Relaxed structures from a DFT study of atomic F adsorbed on α-cristobalite SiO2(101) with 4.9 OCH3 per nm²

They can include metastable forms and reference structures, such as a clean host or a free molecule. Learned potentials proposed many of the starting structures, and made any amorphous part.

A slab (C8FH32O64Si32, net moment 1 μB), relaxed in r2SCAN+rVV10 with the first 40 atoms held:
137
Lattice="12.8567 0 0 -2.0524 12.6918 0 0 0 27" pbc="T T F"
H 7.08 2.814 5
H 3.353 5.987 5
H -0.375 9.16 5
H 8.755 12.333 5
H 1.73 0.184 5.474
H 10.859 3.357 5.474
H 7.132 6.53 5.474
H 3.405 9.703 5.474
O 5.86 1.102 6.332
O 2.133 4.275 6.332
O 11.262 7.448 6.332
O 7.535 10.621 6.332
Si 6.589 2.542 6.355
Si 2.862 5.715 6.355
Si -0.866 8.888 6.355
Si 8.264 12.061 6.355
Si 2.254 0.294 6.843
O 9.267 0.518 6.773
Si 11.383 3.467 6.843
O 5.539 3.691 6.773
Si 7.656 6.64 6.843
O 1.812 6.864 6.773
Si 3.929 9.813 6.843
O 10.941 10.037 6.773
O 0 2.816 6.898
O 9.129 5.989 6.898
O 5.402 9.162 6.898
O 1.675 12.335 6.898
Si 5.232 0.017 7.345
O 2.383 1.84 7.29
Si 1.505 3.19 7.345
O 11.512 5.013 7.29
Si 10.634 6.363 7.345
O 7.785 8.186 7.29
Si 6.907 9.536 7.345
O 4.058 11.358 7.29
O 7.806 2.577 7.414
O 4.078 5.75 7.414
O 0.351 8.923 7.414
O 9.48 12.096 7.414
Si 9.102 1.716 7.842
Si 5.376 4.889 7.842
Si 1.649 8.063 7.843
Si 10.779 11.238 7.844
O 10.406 2.673 7.866
O 6.677 5.851 7.865
O 2.953 9.018 7.866
O -0.775 12.194 7.866
O 5.273 0.657 8.828
O 1.548 3.846 8.82
O 10.675 7.001 8.83
O 6.907 10.166 8.841
O 8.899 1.092 9.313
O 5.193 4.267 9.318
O 1.453 7.456 9.325
O 10.594 10.634 9.33
Si 4.782 0.376 10.34
Si 1.07 3.562 10.333
O 9.435 5.274 10.333
Si 10.162 6.712 10.331
O 1.985 11.632 10.338
O 0.4 2.096 10.353
Si 6.425 9.966 10.369
O 5.658 8.548 10.476
O 11.106 0.6 10.706
Si 9.616 1.22 10.754
O 3.748 1.533 10.792
O 7.337 3.771 10.818
Si 5.867 4.434 10.778
O -0.004 4.676 10.786
O 3.587 6.936 10.819
Si 2.113 7.597 10.793
O 9.117 7.858 10.775
O -0.126 10.107 10.828
Si -1.597 10.769 10.797
O 5.446 11.172 10.826
O 6.007 6.004 11.146
O 9.736 2.78 11.172
O 2.258 9.147 11.222
O -1.457 12.313 11.25
Si 12.571 0.976 11.277
O 2.322 3.661 11.343
Si 8.845 4.12 11.292
Si 5.078 7.314 11.326
Si 1.375 10.499 11.299
O 6.011 0.411 11.37
O 11.401 6.773 11.367
O 7.704 9.984 11.361
O 8.763 0.408 11.841
Si 3.578 2.768 11.827
O 4.919 3.683 11.846
Si -0.179 5.903 11.83
O 1.16 6.821 11.842
Si 8.962 9.086 11.816
O 10.313 9.98 11.843
Si 5.247 12.407 12.064
O 12.498 1.573 12.783
O 8.896 4.662 12.819
O 1.403 11.087 12.81
O 5.072 7.738 12.896
O 5.051 10.906 12.987
O 3.241 2.3 13.334
O -0.478 5.401 13.336
O 8.648 8.589 13.324
F 7.08 0.438 13.538
H 6.323 9.454 13.634
H 0.574 3.637 13.696
H 3.908 6.223 13.736
H 9.625 6.784 13.68
H 4.248 0.532 13.77
H 10.914 0.659 13.775
H -0.075 10.035 13.831
C 11.993 0.814 13.874
H 8.446 2.947 13.929
H 10.161 3.442 13.922
C 9.129 3.802 13.933
H 5.667 6.035 13.931
C 4.848 6.758 13.906
C 0.981 10.31 13.923
C 6.047 10.485 13.877
H 6.911 11.148 13.893
H 10.438 12.533 13.942
H 1.578 9.397 14.012
C 4.156 1.556 14.139
H 5.146 2.017 14.143
C 0.47 4.648 14.095
H 1.45 5.134 14.092
C 9.574 7.8 14.075
H 10.574 8.245 14.053
H 12.188 1.374 14.789
H 8.963 4.386 14.839
H 1.112 10.913 14.821
H 4.792 7.273 14.865
H 5.561 10.45 14.862
H 0.103 4.597 15.12
H 9.222 7.771 15.106
H 3.76 1.541 15.155

A slab (C8FH32O64Si32, net moment 1 μB), relaxed in r2SCAN+rVV10 with the first 40 atoms held:
137
Lattice="12.8567 0 0 -2.0524 12.6918 0 0 0 27" pbc="T T F"
H 7.08 2.814 5
H 3.353 5.987 5
H -0.375 9.16 5
H 8.755 12.333 5
H 1.73 0.184 5.474
H 10.859 3.357 5.474
H 7.132 6.53 5.474
H 3.405 9.703 5.474
O 5.86 1.102 6.332
O 2.133 4.275 6.332
O 11.262 7.448 6.332
O 7.535 10.621 6.332
Si 6.589 2.542 6.355
Si 2.862 5.715 6.355
Si -0.866 8.888 6.355
Si 8.264 12.061 6.355
Si 2.254 0.294 6.843
O 9.267 0.518 6.773
Si 11.383 3.467 6.843
O 5.539 3.691 6.773
Si 7.656 6.64 6.843
O 1.812 6.864 6.773
Si 3.929 9.813 6.843
O 10.941 10.037 6.773
O 0 2.816 6.898
O 9.129 5.989 6.898
O 5.402 9.162 6.898
O 1.675 12.335 6.898
Si 5.232 0.017 7.345
O 2.383 1.84 7.29
Si 1.505 3.19 7.345
O 11.512 5.013 7.29
Si 10.634 6.363 7.345
O 7.785 8.186 7.29
Si 6.907 9.536 7.345
O 4.058 11.358 7.29
O 7.806 2.577 7.414
O 4.078 5.75 7.414
O 0.351 8.923 7.414
O 9.48 12.096 7.414
Si 9.103 1.716 7.845
Si 5.376 4.889 7.843
Si 1.649 8.064 7.843
Si 10.779 11.238 7.842
O 10.405 2.675 7.864
O 6.677 5.851 7.865
O 2.953 9.018 7.867
O -0.775 12.193 7.866
O 5.272 0.656 8.828
O 1.548 3.852 8.818
O 10.671 6.998 8.831
O 6.901 10.166 8.842
O 8.921 1.092 9.319
O 5.191 4.27 9.32
O 1.449 7.46 9.326
O 10.587 10.627 9.324
Si 4.766 0.374 10.333
O 0.339 2.116 10.314
Si 1.042 3.567 10.321
O 9.408 5.297 10.348
Si 10.152 6.727 10.333
O 1.966 11.632 10.326
Si 6.419 9.975 10.371
O 5.659 8.552 10.488
O 11.101 0.61 10.774
Si 9.611 1.234 10.774
O 3.728 1.532 10.775
O 7.32 3.772 10.839
Si 5.851 4.436 10.786
O -0.017 4.695 10.773
O 3.581 6.942 10.82
Si 2.107 7.603 10.794
O 9.12 7.888 10.767
O -0.134 10.094 10.823
Si -1.597 10.774 10.785
O 5.437 11.182 10.823
O 9.727 2.799 11.171
O 5.991 6.004 11.16
O 2.255 9.153 11.226
O -1.428 12.326 11.2
Si 12.589 0.981 11.28
O 2.286 3.642 11.345
Si 8.83 4.134 11.303
Si 5.07 7.321 11.333
Si 1.363 10.5 11.292
O 5.983 0.406 11.375
O 11.39 6.785 11.369
O 7.698 10.004 11.363
O 8.732 0.433 11.847
Si 3.553 2.761 11.817
O 4.888 3.683 11.843
Si -0.189 5.914 11.826
O 1.152 6.83 11.843
Si 8.961 9.111 11.814
O 10.305 10.015 11.846
Si 5.228 12.413 12.066
O -0.242 1.546 12.799
O 8.887 4.672 12.83
O 1.381 11.099 12.801
O 5.054 7.746 12.903
O 5.048 10.906 12.984
O 3.215 2.274 13.32
O -0.486 5.407 13.331
O 8.649 8.606 13.32
F 7.045 0.433 13.543
H 6.33 9.466 13.634
H 0.624 3.676 13.67
H 3.822 6.271 13.716
H 9.618 6.798 13.679
H 4.257 0.532 13.772
H -0.089 10.057 13.844
H 1.099 0.361 13.853
C 0.082 0.751 13.934
H 8.285 3.008 13.944
H 10.037 3.331 13.921
C 9.047 3.793 13.943
H 5.57 6.023 13.949
C 4.776 6.773 13.907
C 0.971 10.321 13.918
C 6.046 10.495 13.876
H 6.904 11.166 13.892
H 10.578 8.254 14.038
H 1.562 9.402 13.993
H 10.185 12.61 14.046
C 4.142 1.555 14.134
H 5.122 2.036 14.139
C 0.465 4.669 14.096
H 1.423 5.194 14.141
C 9.576 7.816 14.069
H 0.015 1.391 14.815
H 8.949 4.39 14.85
H 1.125 10.918 14.817
H 4.717 7.289 14.865
H 5.559 10.456 14.861
H 3.742 1.539 15.149
H 0.068 4.569 15.106
H 9.23 7.794 15.102

A slab (C8FH32O64Si32, net moment 1 μB), relaxed in r2SCAN+rVV10 with the first 40 atoms held:
137
Lattice="12.8567 0 0 -2.0524 12.6918 0 0 0 27" pbc="T T F"
H 7.08 2.814 5
H 3.353 5.987 5
H -0.375 9.16 5
H 8.755 12.333 5
H 1.73 0.184 5.474
H 10.859 3.357 5.474
H 7.132 6.53 5.474
H 3.405 9.703 5.474
O 5.86 1.102 6.332
O 2.133 4.275 6.332
O 11.262 7.448 6.332
O 7.535 10.621 6.332
Si 6.589 2.542 6.355
Si 2.862 5.715 6.355
Si -0.866 8.888 6.355
Si 8.264 12.061 6.355
Si 2.254 0.294 6.843
O 9.267 0.518 6.773
Si 11.383 3.467 6.843
O 5.539 3.691 6.773
Si 7.656 6.64 6.843
O 1.812 6.864 6.773
Si 3.929 9.813 6.843
O 10.941 10.037 6.773
O 0 2.816 6.898
O 9.129 5.989 6.898
O 5.402 9.162 6.898
O 1.675 12.335 6.898
Si 5.232 0.017 7.345
O 2.383 1.84 7.29
Si 1.505 3.19 7.345
O 11.512 5.013 7.29
Si 10.634 6.363 7.345
O 7.785 8.186 7.29
Si 6.907 9.536 7.345
O 4.058 11.358 7.29
O 7.806 2.577 7.414
O 4.078 5.75 7.414
O 0.351 8.923 7.414
O 9.48 12.096 7.414
Si 9.103 1.716 7.845
Si 5.376 4.889 7.843
Si 1.649 8.064 7.843
Si 10.779 11.238 7.842
O 10.405 2.675 7.864
O 6.677 5.85 7.865
O 2.953 9.019 7.867
O -0.775 12.193 7.866
O 5.272 0.656 8.828
O 1.548 3.852 8.817
O 10.672 6.998 8.831
O 6.902 10.165 8.842
O 8.922 1.092 9.319
O 5.188 4.269 9.319
O 1.451 7.461 9.327
O 10.586 10.626 9.323
Si 4.767 0.374 10.334
O 0.341 2.116 10.316
Si 1.043 3.568 10.321
O 9.41 5.297 10.35
Si 10.153 6.727 10.333
O 1.968 11.632 10.327
Si 6.42 9.975 10.371
O 5.659 8.553 10.488
O 11.102 0.611 10.774
Si 9.612 1.235 10.775
O 3.729 1.532 10.776
O 7.32 3.769 10.833
Si 5.851 4.435 10.783
O -0.016 4.695 10.774
O 3.582 6.944 10.823
Si 2.108 7.604 10.796
O 9.12 7.888 10.767
O -0.134 10.092 10.819
Si -1.597 10.773 10.783
O 5.439 11.182 10.823
O 9.727 2.8 11.173
O 5.993 6.003 11.155
O 2.254 9.154 11.228
O -1.428 12.325 11.198
Si 12.591 0.98 11.281
O 2.288 3.644 11.344
Si 8.828 4.133 11.301
Si 5.073 7.32 11.334
Si 1.362 10.5 11.292
O 5.985 0.407 11.375
O 11.392 6.786 11.369
O 7.699 10.004 11.363
O 8.733 0.432 11.847
Si 3.554 2.761 11.817
O 4.89 3.683 11.843
Si -0.188 5.915 11.827
O 1.152 6.83 11.843
Si 8.961 9.11 11.814
O 10.306 10.014 11.845
Si 5.229 12.413 12.066
O -0.24 1.541 12.802
O 8.876 4.673 12.829
O 1.372 11.101 12.8
O 5.063 7.741 12.904
O 5.05 10.906 12.984
O 3.215 2.276 13.32
O -0.486 5.408 13.332
O 8.651 8.605 13.321
F 7.045 0.434 13.543
H 6.332 9.465 13.634
H 0.621 3.675 13.67
H 3.87 6.239 13.726
H 9.615 6.795 13.682
H 1.124 0.373 13.844
H 4.254 0.532 13.771
H -0.137 10.098 13.825
C 0.101 0.748 13.933
H 8.215 3.014 13.918
H 9.971 3.309 13.947
C 8.989 3.787 13.942
H 5.625 6.028 13.943
C 4.815 6.762 13.909
C 0.929 10.332 13.912
C 6.049 10.495 13.875
H 6.907 11.166 13.888
H 10.581 8.249 14.032
H 1.493 9.398 13.993
H 10.218 12.595 14.045
C 4.14 1.555 14.135
H 5.12 2.035 14.142
C 0.465 4.668 14.095
H 1.425 5.191 14.139
C 9.578 7.815 14.068
H 0.03 1.383 14.816
H 8.873 4.382 14.848
H 1.089 10.924 14.813
H 4.752 7.275 14.869
H 5.563 10.46 14.86
H 3.739 1.538 15.149
H 0.069 4.57 15.107
H 9.236 7.798 15.103

A slab (C8FH32O64Si32, net moment 1 μB), relaxed in r2SCAN+rVV10 with the first 40 atoms held:
137
Lattice="12.8567 0 0 -2.0524 12.6918 0 0 0 27" pbc="T T F"
H 7.08 2.814 5
H 3.353 5.987 5
H -0.375 9.16 5
H 8.755 12.333 5
H 1.73 0.184 5.474
H 10.859 3.357 5.474
H 7.132 6.53 5.474
H 3.405 9.703 5.474
O 5.86 1.102 6.332
O 2.133 4.275 6.332
O 11.262 7.448 6.332
O 7.535 10.621 6.332
Si 6.589 2.542 6.355
Si 2.862 5.715 6.355
Si -0.866 8.888 6.355
Si 8.264 12.061 6.355
Si 2.254 0.294 6.843
O 9.267 0.518 6.773
Si 11.383 3.467 6.843
O 5.539 3.691 6.773
Si 7.656 6.64 6.843
O 1.812 6.864 6.773
Si 3.929 9.813 6.843
O 10.941 10.037 6.773
O 0 2.816 6.898
O 9.129 5.989 6.898
O 5.402 9.162 6.898
O 1.675 12.335 6.898
Si 5.232 0.017 7.345
O 2.383 1.84 7.29
Si 1.505 3.19 7.345
O 11.512 5.013 7.29
Si 10.634 6.363 7.345
O 7.785 8.186 7.29
Si 6.907 9.536 7.345
O 4.058 11.358 7.29
O 7.806 2.577 7.414
O 4.078 5.75 7.414
O 0.351 8.923 7.414
O 9.48 12.096 7.414
Si 9.103 1.716 7.845
Si 5.376 4.889 7.843
Si 1.649 8.064 7.843
Si 10.779 11.238 7.842
O 10.405 2.675 7.864
O 6.677 5.85 7.865
O 2.953 9.018 7.867
O -0.775 12.193 7.866
O 5.272 0.656 8.828
O 1.548 3.852 8.818
O 10.671 6.998 8.831
O 6.901 10.165 8.842
O 8.921 1.092 9.319
O 5.19 4.269 9.319
O 1.45 7.461 9.326
O 10.586 10.626 9.323
Si 4.767 0.374 10.334
O 0.34 2.115 10.315
Si 1.042 3.567 10.321
O 9.408 5.297 10.348
Si 10.152 6.727 10.333
O 1.967 11.632 10.327
Si 6.419 9.975 10.371
O 5.658 8.553 10.488
O 11.101 0.61 10.774
Si 9.612 1.234 10.774
O 3.729 1.532 10.775
O 7.319 3.771 10.837
Si 5.851 4.436 10.785
O -0.017 4.695 10.773
O 3.581 6.943 10.822
Si 2.107 7.603 10.795
O 9.12 7.888 10.767
O -0.134 10.093 10.82
Si -1.597 10.773 10.784
O 5.438 11.182 10.823
O 9.727 2.799 11.171
O 5.992 6.004 11.158
O 2.254 9.153 11.228
O -1.428 12.325 11.198
Si 12.59 0.98 11.28
O 2.287 3.642 11.345
Si 8.829 4.133 11.302
Si 5.071 7.321 11.334
Si 1.362 10.5 11.292
O 5.984 0.406 11.376
O 11.39 6.785 11.37
O 7.698 10.003 11.363
O 8.732 0.432 11.847
Si 3.553 2.761 11.817
O 4.889 3.683 11.843
Si -0.189 5.914 11.826
O 1.151 6.829 11.843
Si 8.961 9.11 11.814
O 10.306 10.014 11.845
Si 5.228 12.413 12.067
O -0.241 1.543 12.8
O 8.884 4.671 12.83
O 1.374 11.1 12.8
O 5.058 7.745 12.903
O 5.049 10.906 12.984
O 3.215 2.274 13.32
O -0.487 5.406 13.331
O 8.65 8.605 13.321
F 7.045 0.434 13.543
H 6.334 9.467 13.635
H 0.625 3.676 13.67
H 3.842 6.262 13.724
H 9.616 6.795 13.681
H 1.112 0.362 13.844
H 4.256 0.531 13.771
H -0.121 10.085 13.833
C 0.094 0.749 13.933
H 8.266 3.007 13.935
H 10.019 3.325 13.929
C 9.03 3.79 13.942
H 5.592 6.025 13.946
C 4.793 6.771 13.909
C 0.944 10.328 13.914
C 6.048 10.496 13.876
H 6.904 11.169 13.894
H 10.581 8.25 14.032
H 1.515 9.398 13.991
H 10.201 12.605 14.049
C 4.141 1.554 14.134
H 5.121 2.035 14.14
C 0.465 4.668 14.096
H 1.423 5.195 14.142
C 9.578 7.815 14.068
H 0.031 1.388 14.814
H 8.924 4.385 14.85
H 1.104 10.921 14.814
H 4.737 7.286 14.868
H 5.56 10.457 14.861
H 3.741 1.538 15.149
H 0.068 4.568 15.106
H 9.235 7.797 15.103

A slab (C8FH32O64Si32, net moment 1 μB), relaxed in r2SCAN+rVV10 with the first 40 atoms held:
137
Lattice="12.8567 0 0 -2.0524 12.6918 0 0 0 27" pbc="T T F"
H 7.08 2.814 5
H 3.353 5.987 5
H -0.375 9.16 5
H 8.755 12.333 5
H 1.73 0.184 5.474
H 10.859 3.357 5.474
H 7.132 6.53 5.474
H 3.405 9.703 5.474
O 5.86 1.102 6.332
O 2.133 4.275 6.332
O 11.262 7.448 6.332
O 7.535 10.621 6.332
Si 6.589 2.542 6.355
Si 2.862 5.715 6.355
Si -0.866 8.888 6.355
Si 8.264 12.061 6.355
Si 2.254 0.294 6.843
O 9.267 0.518 6.773
Si 11.383 3.467 6.843
O 5.539 3.691 6.773
Si 7.656 6.64 6.843
O 1.812 6.864 6.773
Si 3.929 9.813 6.843
O 10.941 10.037 6.773
O 0 2.816 6.898
O 9.129 5.989 6.898
O 5.402 9.162 6.898
O 1.675 12.335 6.898
Si 5.232 0.017 7.345
O 2.383 1.84 7.29
Si 1.505 3.19 7.345
O 11.512 5.013 7.29
Si 10.634 6.363 7.345
O 7.785 8.186 7.29
Si 6.907 9.536 7.345
O 4.058 11.358 7.29
O 7.806 2.577 7.414
O 4.078 5.75 7.414
O 0.351 8.923 7.414
O 9.48 12.096 7.414
Si 9.105 1.718 7.847
Si 5.375 4.891 7.843
Si 1.65 8.064 7.844
Si 10.779 11.237 7.843
O 10.408 2.674 7.865
O 6.68 5.845 7.866
O 2.952 9.021 7.865
O -0.777 12.195 7.866
O 5.257 0.652 8.83
O 1.536 3.829 8.83
O 10.664 6.995 8.832
O 6.935 10.173 8.83
O 8.922 1.125 9.336
O 5.161 4.288 9.322
O 1.456 7.455 9.324
O 10.582 10.637 9.328
Si 4.689 0.389 10.317
O 0.214 2.143 10.306
Si 0.977 3.575 10.319
O 9.362 5.302 10.328
Si 10.108 6.735 10.325
O 5.612 8.478 10.301
Si 6.368 9.906 10.318
O 1.859 11.664 10.305
O 3.665 1.566 10.729
O -0.054 4.739 10.739
O 9.076 7.904 10.733
O 5.334 11.07 10.731
Si 9.498 1.289 10.838
Si 5.788 4.449 10.802
Si 2.075 7.627 10.808
Si -1.665 10.788 10.816
O 10.978 0.638 10.949
O 7.253 3.776 10.866
O 3.541 6.961 10.902
O -0.196 10.133 10.914
O 5.942 6.005 11.207
O 2.217 9.188 11.196
O -1.53 12.353 11.222
Si 12.505 1.009 11.289
O 9.639 2.842 11.256
Si 8.751 4.192 11.324
Si 5.057 7.353 11.315
Si 1.324 10.528 11.317
O 5.898 0.418 11.384
O 2.184 3.602 11.389
O 11.324 6.783 11.387
O 7.584 9.943 11.381
O 8.51 0.511 11.84
Si 3.488 2.753 11.818
O 4.805 3.698 11.841
Si -0.233 5.934 11.822
O 1.085 6.877 11.84
Si 8.881 9.093 11.818
O 10.199 10.042 11.843
Si 5.143 12.256 11.823
O -0.197 1.641 12.805
O 8.778 4.827 12.81
O 5.16 7.948 12.817
O 1.43 11.114 12.822
O 3.209 2.213 13.314
O -0.501 5.397 13.319
O 8.604 8.549 13.312
O 4.848 11.707 13.309
H 4.369 0.534 13.721
H 0.81 3.832 13.738
H 9.749 6.867 13.75
H 6.133 10.122 13.731
H 6.471 6.711 13.849
H 2.716 9.829 13.831
H 7.32 3.874 13.949
H -1.948 12.566 13.888
C -0.114 0.937 13.953
H 8.945 3.141 14.033
C 8.395 4.082 13.966
C 5.484 7.165 13.962
C 1.749 10.32 13.962
C 4.196 1.542 14.099
H 5.141 2.093 14.094
C 0.503 4.801 14.137
H 4.738 6.382 14.127
C 9.589 7.886 14.105
H 10.539 8.427 14.084
H 0.977 9.566 14.142
C 5.836 11.09 14.14
H 1.381 5.448 14.209
H 6.71 11.736 14.243
H 10.96 0.971 14.514
F 10.049 1.074 14.765
H 0.22 1.514 14.807
H 8.623 4.691 14.841
H 5.496 7.832 14.824
H 1.802 10.987 14.823
H 3.822 1.489 15.121
H 0.078 4.664 15.131
H 9.219 7.861 15.131
H 5.386 10.943 15.122

A slab (C8FH32O64Si32, net moment 1 μB), relaxed in r2SCAN+rVV10 with the first 40 atoms held:
137
Lattice="12.8567 0 0 -2.0524 12.6918 0 0 0 27" pbc="T T F"
H 7.08 2.814 5
H 3.353 5.987 5
H -0.375 9.16 5
H 8.755 12.333 5
H 1.73 0.184 5.474
H 10.859 3.357 5.474
H 7.132 6.53 5.474
H 3.405 9.703 5.474
O 5.86 1.102 6.332
O 2.133 4.275 6.332
O 11.262 7.448 6.332
O 7.535 10.621 6.332
Si 6.589 2.542 6.355
Si 2.862 5.715 6.355
Si -0.866 8.888 6.355
Si 8.264 12.061 6.355
Si 2.254 0.294 6.843
O 9.267 0.518 6.773
Si 11.383 3.467 6.843
O 5.539 3.691 6.773
Si 7.656 6.64 6.843
O 1.812 6.864 6.773
Si 3.929 9.813 6.843
O 10.941 10.037 6.773
O 0 2.816 6.898
O 9.129 5.989 6.898
O 5.402 9.162 6.898
O 1.675 12.335 6.898
Si 5.232 0.017 7.345
O 2.383 1.84 7.29
Si 1.505 3.19 7.345
O 11.512 5.013 7.29
Si 10.634 6.363 7.345
O 7.785 8.186 7.29
Si 6.907 9.536 7.345
O 4.058 11.358 7.29
O 7.806 2.577 7.414
O 4.078 5.75 7.414
O 0.351 8.923 7.414
O 9.48 12.096 7.414
Si 9.106 1.719 7.842
Si 5.377 4.891 7.846
Si 1.649 8.063 7.844
Si 10.777 11.237 7.843
O 10.407 2.675 7.866
O 6.679 5.848 7.865
O 2.951 9.022 7.865
O -0.774 12.19 7.866
O 5.257 0.638 8.845
O 1.525 3.837 8.822
O 10.667 7.003 8.828
O 6.938 10.178 8.827
O 8.919 1.114 9.326
O 5.187 4.286 9.329
O 1.456 7.453 9.324
O 10.568 10.635 9.324
Si 4.708 0.391 10.343
O 0.241 2.133 10.32
Si 0.976 3.572 10.315
O 9.341 5.313 10.301
Si 10.104 6.737 10.317
O 5.614 8.483 10.298
Si 6.382 9.902 10.315
O 1.908 11.65 10.354
O -0.07 4.723 10.736
O 9.075 7.905 10.733
O 5.356 11.075 10.739
Si 9.547 1.289 10.805
O 3.684 1.555 10.777
Si 5.804 4.454 10.816
Si 2.069 7.609 10.812
Si -1.667 10.791 10.806
O 11.014 0.625 10.9
O 7.273 3.789 10.905
O 3.54 6.954 10.9
O -0.202 10.11 10.868
O 9.681 2.845 11.207
O 5.945 6.014 11.212
O 2.203 9.17 11.211
O -1.499 12.346 11.21
Si 12.531 1.006 11.326
O 2.212 3.646 11.348
Si 8.788 4.189 11.316
Si 5.054 7.358 11.311
Si 1.304 10.502 11.302
O 5.924 0.414 11.417
O 11.318 6.777 11.382
O 7.596 9.945 11.377
O 8.555 0.53 11.831
Si 3.484 2.78 11.827
O 4.821 3.698 11.848
Si -0.246 5.918 11.819
O 1.079 6.853 11.837
Si 8.892 9.093 11.819
O 10.209 10.04 11.841
Si 5.194 12.276 11.806
O -0.226 1.595 12.828
O 8.896 4.793 12.813
O 5.155 7.981 12.8
O 1.346 11.087 12.827
O 3.141 2.293 13.323
O -0.528 5.383 13.314
O 8.608 8.56 13.315
O 4.989 11.717 13.329
H 4.069 0.477 13.713
H 0.687 3.736 13.704
H 9.837 6.931 13.733
H 0.319 9.485 13.74
H 6.142 10.016 13.676
H 0.934 0.179 13.824
H 7.012 11.565 13.835
H 10.063 3.443 13.879
C 0.794 10.446 13.899
C 0.063 0.818 13.987
C 9.129 4.002 13.975
H 4.352 6.485 14.015
H 6.132 6.618 14.021
C 5.196 7.181 13.979
C 6.07 11.046 14.019
C 4.015 1.487 14.115
H 8.303 3.307 14.149
C 0.459 4.724 14.108
C 9.598 7.922 14.123
H 5.019 1.919 14.157
H 1.378 5.314 14.155
H 10.51 8.524 14.166
H 12.062 0.197 14.26
H 3.85 11.815 14.463
H 0.278 1.509 14.802
H 9.207 4.68 14.825
H 5.137 7.851 14.836
H 1.158 10.775 14.86
H 3.608 1.442 15.123
H 0.054 4.619 15.114
H 9.188 7.827 15.128
H 5.835 11.076 15.081
F 3.359 11.821 15.28

A slab (C8FH32O64Si32, net moment 1 μB), relaxed in r2SCAN+rVV10 with the first 40 atoms held:
137
Lattice="12.8567 0 0 -2.0524 12.6918 0 0 0 27" pbc="T T F"
H 7.08 2.814 5
H 3.353 5.987 5
H -0.375 9.16 5
H 8.755 12.333 5
H 1.73 0.184 5.474
H 10.859 3.357 5.474
H 7.132 6.53 5.474
H 3.405 9.703 5.474
O 5.86 1.102 6.332
O 2.133 4.275 6.332
O 11.262 7.448 6.332
O 7.535 10.621 6.332
Si 6.589 2.542 6.355
Si 2.862 5.715 6.355
Si -0.866 8.888 6.355
Si 8.264 12.061 6.355
Si 2.254 0.294 6.843
O 9.267 0.518 6.773
Si 11.383 3.467 6.843
O 5.539 3.691 6.773
Si 7.656 6.64 6.843
O 1.812 6.864 6.773
Si 3.929 9.813 6.843
O 10.941 10.037 6.773
O 0 2.816 6.898
O 9.129 5.989 6.898
O 5.402 9.162 6.898
O 1.675 12.335 6.898
Si 5.232 0.017 7.345
O 2.383 1.84 7.29
Si 1.505 3.19 7.345
O 11.512 5.013 7.29
Si 10.634 6.363 7.345
O 7.785 8.186 7.29
Si 6.907 9.536 7.345
O 4.058 11.358 7.29
O 7.806 2.577 7.414
O 4.078 5.75 7.414
O 0.351 8.923 7.414
O 9.48 12.096 7.414
Si 9.105 1.718 7.848
Si 5.376 4.892 7.841
Si 1.65 8.064 7.845
Si 10.778 11.236 7.842
O 10.408 2.674 7.865
O 6.681 5.845 7.866
O 2.952 9.02 7.865
O -0.777 12.194 7.866
O 5.264 0.652 8.83
O 1.527 3.813 8.838
O 10.665 7.005 8.828
O 6.943 10.179 8.827
O 8.92 1.126 9.337
O 5.16 4.297 9.323
O 1.458 7.462 9.331
O 10.581 10.622 9.32
Si 4.698 0.385 10.317
Si 0.989 3.566 10.338
O 9.415 5.293 10.34
Si 10.125 6.742 10.325
O 5.63 8.474 10.287
Si 6.38 9.906 10.314
O 1.868 11.66 10.3
O 0.226 2.142 10.374
O 3.677 1.562 10.733
O 9.078 7.893 10.744
O 5.343 11.065 10.733
Si 9.511 1.29 10.834
O 7.274 3.79 10.832
Si 5.806 4.455 10.795
O -0.036 4.737 10.757
Si 2.088 7.632 10.811
Si -1.655 10.776 10.803
O 10.99 0.639 10.931
O 3.554 6.966 10.891
O -0.187 10.114 10.891
O 5.951 6.008 11.218
O 2.226 9.191 11.21
O -1.505 12.341 11.191
Si 12.512 0.982 11.334
O 9.649 2.841 11.257
Si 8.767 4.193 11.324
Si 5.069 7.36 11.309
Si 1.323 10.527 11.31
O 5.907 0.411 11.385
O 2.218 3.617 11.385
O 11.358 6.82 11.368
O 7.595 9.943 11.379
O 8.524 0.509 11.84
Si 3.515 2.758 11.813
O 4.841 3.689 11.838
Si -0.217 5.952 11.81
Si 8.89 9.091 11.821
O 10.212 10.034 11.837
Si 5.157 12.255 11.82
O 1.109 6.875 11.851
O 8.748 4.84 12.804
O 5.165 7.983 12.798
O 1.402 11.131 12.811
O 12.599 1.487 12.889
O 3.234 2.226 13.311
O -0.541 5.415 13.309
O 8.611 8.56 13.319
O 4.875 11.712 13.312
H 1.315 0.285 13.554
H 4.403 0.555 13.732
H 11.347 2.146 13.686
H 1.188 4.257 13.695
H 6.186 10.149 13.736
H 7.031 4.206 13.789
H 9.725 6.857 13.758
C 0.42 0.769 13.94
C 8.118 4.205 13.916
H 6.415 6.783 13.937
H 2.666 9.9 13.906
H 8.481 3.184 14.041
C 5.411 7.213 13.971
C 1.668 10.339 13.966
C 4.215 1.562 14.108
H 5.155 2.121 14.117
C 0.272 4.665 14.105
H 4.672 6.413 14.082
C 9.591 7.882 14.107
H 10.552 8.404 14.071
H 0.927 9.542 14.078
C 5.878 11.116 14.137
H 6.749 11.771 14.219
F 10.657 2.367 14.301
H 12.599 0.03 14.37
H 0.7 1.5 14.696
H 8.373 4.776 14.809
H 5.339 7.884 14.827
H 1.617 10.995 14.835
H -0.211 4.256 14.98
H 3.827 1.505 15.125
H 9.234 7.873 15.137
H 5.445 10.977 15.127
